Relaxed point defects in HfMoN2 (Pnma)

Each is one defect in a periodic cell, named by the atoms that it adds and removes. Nearby atoms may have rearranged, and its site needn't be the most stable one. Unless it was free, the lattice is the bulk crystal's, which may come from another functional.

One N vacancy (Hf24Mo24N47), relaxed in r2SCAN:
95
Lattice="-5.481 -9.0735 0 0 -18.147 0 10.9621 9.0735 10.4586" pbc="T T T"
N -4.279 -24.959 0.029
N -4.277 -21.928 0.027
N -4.28 -18.904 0.016
N -4.28 -15.878 0.016
N -4.277 -12.854 0.027
N -4.279 -9.823 0.029
Mo -2.351 -21.927 0.985
Mo -2.351 -18.907 0.973
Mo -2.351 -15.875 0.973
Mo -2.351 -12.855 0.985
Mo -2.358 -9.824 0.996
Mo -2.358 -6.811 0.996
Hf 0.492 -17.391 1.612
Hf 0.498 -14.366 1.582
Hf 0.5 -11.341 1.589
Hf 0.489 -8.317 1.578
Hf 0.5 -5.293 1.589
Hf 0.498 -2.269 1.582
N -0.859 -18.884 2.538
N -0.859 -15.898 2.538
N -0.849 -12.859 2.543
N -0.86 -9.825 2.544
N -0.86 -6.81 2.544
N -0.849 -3.776 2.543
N 1.873 -15.852 2.698
N 1.89 -12.845 2.691
N 1.884 -9.826 2.682
N 1.884 -6.809 2.682
N 1.89 -3.79 2.691
N 1.873 -0.783 2.698
Hf 3.242 -14.354 3.64
Hf 3.278 -11.32 3.643
Hf 3.237 -8.317 3.629
Hf 3.278 -5.315 3.643
Hf 3.242 -2.281 3.64
Hf 3.197 0.756 3.634
Mo 0.375 -9.814 4.235
Mo 0.375 -6.821 4.235
Mo 0.402 -19.033 4.281
Mo 0.402 -15.749 4.281
Mo 0.391 -12.785 4.259
Mo 0.391 -3.849 4.259
N 3.907 -15.901 5.195
N 3.939 -12.865 5.214
N 3.934 -9.828 5.23
N 3.934 -6.807 5.23
N 3.939 -3.769 5.214
N 3.907 -0.734 5.195
N 1.546 -14.338 5.251
N 1.538 -11.314 5.258
N 1.535 -8.317 5.255
N 1.538 -5.321 5.258
N 1.546 -2.296 5.251
Mo 5.083 -14.4 6.226
Mo 5.085 -11.38 6.195
Mo 5.096 -8.317 6.154
Mo 5.085 -5.255 6.195
Mo 5.083 -2.235 6.226
Mo 5.092 0.756 6.223
Hf 2.262 -18.927 6.812
Hf 2.262 -15.855 6.812
Hf 2.235 -12.852 6.81
Hf 2.249 -9.831 6.815
Hf 2.249 -6.804 6.815
Hf 2.235 -3.782 6.81
N 3.61 -17.391 7.78
N 3.602 -14.351 7.782
N 3.603 -11.342 7.772
N 3.619 -8.317 7.766
N 6.366 -8.317 7.833
N 3.603 -5.293 7.772
N 3.602 -2.284 7.782
N 6.339 -14.37 7.921
N 6.342 -11.347 7.904
N 6.342 -5.287 7.904
N 6.339 -2.264 7.921
N 6.349 0.756 7.917
Hf 5 -9.819 8.834
Hf 5 -6.816 8.834
Hf 4.993 -15.88 8.88
Hf 4.993 -12.845 8.873
Hf 4.993 -3.79 8.873
Hf 4.993 -0.755 8.88
Mo 7.839 -11.349 9.475
Mo 7.837 -8.317 9.455
Mo 7.839 -5.285 9.475
Mo 7.842 -2.261 9.479
Mo 7.847 0.756 9.469
Mo 7.842 3.773 9.479
N 9.761 -8.317 10.433
N 9.764 -5.29 10.433
N 9.764 -2.261 10.429
N 9.767 0.756 10.426
N 9.764 3.773 10.429
N 9.764 6.803 10.433
